Relaxed structures from a DFT study of these cases:
- C in place of one Si atom in the top plane of the Si/Ti-terminated Ti5Si3(0001) surface
- C in place of one Si atom 2.6 Å below the Si/Ti-terminated Ti5Si3(0001) surface
- C in place of one Si atom 5.1 Å below the Si/Ti-terminated Ti5Si3(0001) surface

They can include metastable forms, forms that only their symmetry keeps from distorting, and reference structures, such as a clean host or a free molecule. Many lattices were held, and may come from another functional. Learned potentials proposed many of the starting structures, and made any amorphous part.

A slab (1 C, 17 Si and 28 Ti atoms), relaxed in rev-vdW-DF2 with the first 16 atoms held:
46
Lattice="7.4436 0 0 -3.7218 6.4463 0 0 0 26.3" pbc="T T F"
Si 2.915 0 5.5
Ti 5.585 0 5.5
Ti 0.929 1.609 5.5
Si -1.458 2.524 5.5
Si 2.264 3.922 5.5
Ti -2.793 4.837 5.5
Ti 3.722 2.149 6.776
Ti 0 4.298 6.776
Ti 1.858 0 8.052
Si 4.529 0 8.052
Ti -0.929 1.609 8.052
Si 1.458 2.524 8.052
Si -2.264 3.922 8.052
Ti 2.793 4.837 8.052
Ti 3.722 2.149 9.328
Ti 0 4.298 9.328
Si 2.926 -0.001 10.61
Ti 0.924 1.596 10.596
Si -1.46 2.529 10.588
Si 2.259 3.912 10.61
Ti -2.798 4.847 10.623
Ti 1.877 6.444 10.596
Ti 3.733 2.152 11.878
Ti -0.008 4.29 11.878
Ti -0.915 1.586 13.106
Si 1.464 2.526 13.13
Si 0.803 6.442 13.13
Si -2.254 3.904 13.189
Ti 2.797 4.834 13.161
Ti -1.863 6.442 13.162
Ti 3.705 2.135 14.464
Ti 0.02 4.305 14.464
Ti 0.952 1.55 15.612
Si -1.433 2.483 15.578
Ti 1.904 6.397 15.612
Ti -2.817 4.879 15.694
Si 3 0.005 15.824
Si 2.218 3.851 15.823
Ti 4.035 2.383 17.23
Ti -0.359 4.144 17.23
C -2.531 4.384 17.804
Ti -0.706 1.224 17.872
Si 1.536 2.537 18.127
Ti 2.908 4.862 18.137
Ti -1.942 6.359 18.137
Si 0.756 6.385 18.127

A slab (1 C, 17 Si and 28 Ti atoms), relaxed in rev-vdW-DF2 with the first 16 atoms held:
46
Lattice="7.4436 0 0 -3.7218 6.4463 0 0 0 26.3" pbc="T T F"
Si 2.915 0 5.5
Ti 5.585 0 5.5
Ti 0.929 1.609 5.5
Si -1.458 2.524 5.5
Si 2.264 3.922 5.5
Ti -2.793 4.837 5.5
Ti 3.722 2.149 6.776
Ti 0 4.298 6.776
Ti 1.858 0 8.052
Si 4.529 0 8.052
Ti -0.929 1.609 8.052
Si 1.458 2.524 8.052
Si -2.264 3.922 8.052
Ti 2.793 4.837 8.052
Ti 3.722 2.149 9.328
Ti 0 4.298 9.328
Si 2.935 0 10.619
Ti 5.613 0 10.582
Ti 0.923 1.599 10.597
Si -1.463 2.536 10.601
Si 2.259 3.91 10.601
Ti -2.799 4.847 10.597
Ti 3.715 2.15 11.913
Ti -0.007 4.296 11.913
Si 4.575 0 13.04
Ti -0.893 1.598 13.119
Ti 2.829 4.848 13.119
Ti 1.819 0 13.152
Si 1.468 2.582 13.189
Si 5.19 3.865 13.189
Ti 3.663 1.838 14.586
Ti -0.059 4.609 14.587
C 2.385 0 15.197
Ti 0.969 1.567 15.585
Si -1.379 2.58 15.622
Si 2.343 3.866 15.621
Ti -2.753 4.879 15.584
Ti 5.748 0 15.681
Ti 4.043 2.302 17.235
Ti 0.324 4.144 17.235
Ti -1.255 6.446 17.298
Ti -0.628 1.548 17.976
Ti 3.095 4.9 17.975
Si 4.851 0 18.203
Si 1.749 2.344 18.235
Si -1.972 4.1 18.232

A slab (1 C, 17 Si and 28 Ti atoms), relaxed in rev-vdW-DF2 with the first 16 atoms held:
46
Lattice="7.4436 0 0 -3.7218 6.4463 0 0 0 26.3" pbc="T T F"
Si 2.915 0 5.5
Ti 5.585 0 5.5
Ti 0.929 1.609 5.5
Si -1.458 2.524 5.5
Si 2.264 3.922 5.5
Ti -2.793 4.837 5.5
Ti 3.722 2.149 6.776
Ti 0 4.298 6.776
Ti 1.858 0 8.052
Si 4.529 0 8.052
Ti -0.929 1.609 8.052
Si 1.458 2.524 8.052
Si -2.264 3.922 8.052
Ti 2.793 4.837 8.052
Ti 3.722 2.149 9.328
Ti 0 4.298 9.328
Si 2.934 0 10.637
Ti 5.61 0 10.567
Ti 0.926 1.592 10.602
Si -1.459 2.532 10.593
Si 2.263 3.914 10.593
Ti -2.796 4.854 10.602
Ti 3.723 2.166 11.888
Ti 0.001 4.28 11.888
Si 4.577 0 13.03
Ti -0.893 1.588 13.133
Ti 2.829 4.858 13.133
Si 1.464 2.558 13.178
Si 5.186 3.888 13.178
Ti 1.927 0 13.287
Ti 3.691 1.99 14.455
Ti -0.031 4.455 14.456
C 2.599 0 15.522
Ti 0.995 1.537 15.631
Si -1.434 2.544 15.62
Si 2.288 3.901 15.619
Ti -2.727 4.908 15.63
Ti 1.743 6.446 15.684
Ti 3.795 2.149 17.095
Ti 0.074 4.293 17.096
Ti -1.633 6.445 17.744
Ti -0.854 1.611 17.996
Ti 2.868 4.832 17.996
Si 1.514 2.458 18.194
Si -2.208 3.985 18.192
Si 0.946 6.445 18.29

A slab (1 C, 17 Si and 28 Ti atoms), relaxed in rev-vdW-DF2 with the first 16 atoms held:
46
Lattice="7.4436 0 0 -3.7218 6.4463 0 0 0 26.3" pbc="T T F"
Si 2.915 0 5.5
Ti 5.585 0 5.5
Ti 0.929 1.609 5.5
Si -1.458 2.524 5.5
Si 2.264 3.922 5.5
Ti -2.793 4.837 5.5
Ti 3.722 2.149 6.776
Ti 0 4.298 6.776
Ti 1.858 0 8.052
Si 4.529 0 8.052
Ti -0.929 1.609 8.052
Si 1.458 2.524 8.052
Si -2.264 3.922 8.052
Ti 2.793 4.837 8.052
Ti 3.722 2.149 9.328
Ti 0 4.298 9.328
Si -1.436 2.486 10.503
Si 2.938 0.013 10.611
Ti 0.929 1.578 10.585
Si 2.242 3.908 10.611
Ti 1.891 6.43 10.586
Ti -2.767 4.793 10.689
Ti 3.815 2.239 11.87
Ti -0.124 4.261 11.87
Ti -0.986 1.708 13.121
Si 1.471 2.517 13.117
C -2.383 4.127 13.086
Ti 2.908 4.819 13.094
Ti -1.905 6.338 13.094
Si 0.806 6.431 13.117
Ti 3.845 2.265 14.322
Ti -0.162 4.249 14.322
Ti -2.782 4.819 15.479
Si 2.959 0.026 15.556
Ti 0.912 1.573 15.625
Si 2.22 3.897 15.556
Ti 1.904 6.443 15.625
Si -1.461 2.531 15.75
Ti 3.678 2.132 17.047
Ti 0.036 4.328 17.047
Ti 1.865 0.007 17.951
Ti 2.784 4.835 17.951
Ti -0.952 1.651 18.071
Si -2.283 3.955 18.098
Si 4.566 0.011 18.22
Si 1.43 2.498 18.219
